Relaxed point defects in Cd4Te2SeS (I-4)

Each is one defect in a periodic cell, named by the atoms that it adds and removes. Nearby atoms may have rearranged, and its site needn't be the most stable one. Unless it was free, the lattice is the bulk crystal's, which may come from another functional.

One Cd vacancy (Cd31S8Se8Te16), relaxed in r2SCAN+rVV10:
63
Lattice="-12.4963 0 0 0 -12.4963 0 18.7444 18.7444 12.451" pbc="T T T"
S -9.47 -9.441 0.032
S -3.033 -3.06 0.022
Te -6.233 -6.234 0.093
S -9.358 -3.147 0.081
Te 0.081 0.559 0.499
Cd -8.063 -7.975 1.441
Cd -1.702 -8.046 1.523
Cd -4.375 -4.643 1.532
Cd 1.614 -4.636 1.52
Cd -1.736 -1.424 1.523
Cd -4.606 1.616 1.516
Cd -8.051 -1.514 1.637
Te 0.131 2.498 2.521
Se 3.107 -6.249 3.04
Se 2.999 0.122 3.022
Se -3.01 -6.323 3.093
Te -6.229 -3.156 3.066
Te -0.025 -3.034 3.114
Se -3.279 -0.02 3.139
Te -6.294 3.145 3.148
Cd -1.49 1.316 4.542
Cd 4.747 -4.878 4.648
Cd 4.698 1.253 4.604
Cd -1.501 -4.822 4.68
Cd 1.642 -1.339 4.677
Cd -4.697 4.867 4.672
Cd -4.81 -1.439 4.766
Cd 1.806 5.124 4.958
Te -3.019 3.117 6.135
S -0.01 -0.015 6.172
Te 3.099 3.051 6.216
S 6.237 6.213 6.191
Te 3.144 9.333 6.226
S 6.221 0.018 6.257
S 0 6.271 6.251
Te 9.344 9.335 6.254
Cd 1.269 1.51 7.748
Cd 7.68 1.549 7.68
Cd 4.847 4.715 7.716
Cd 7.517 7.772 7.744
Cd 11.102 10.999 7.713
Cd 11.09 4.746 7.776
Cd 1.422 7.776 7.823
Cd 4.846 10.979 7.77
Se 6.25 3.126 9.344
Te 9.341 6.316 9.346
Se 12.457 9.374 9.322
Te 3.088 12.538 9.32
Te 9.391 12.548 9.329
Se 12.481 3.153 9.375
Te 3.206 6.251 9.406
Se 6.228 9.396 9.375
Cd 8.161 4.254 10.719
Cd 7.958 10.728 10.933
Cd 14.024 10.814 10.897
Cd 14.126 4.508 10.963
Cd 4.631 8.061 11.046
Cd 10.856 8.08 11.024
Cd 4.65 14.2 10.966
Cd 10.932 14.215 11.001
Te 12.453 6.221 12.431
S 15.483 9.402 12.433
Te 18.725 12.419 12.446
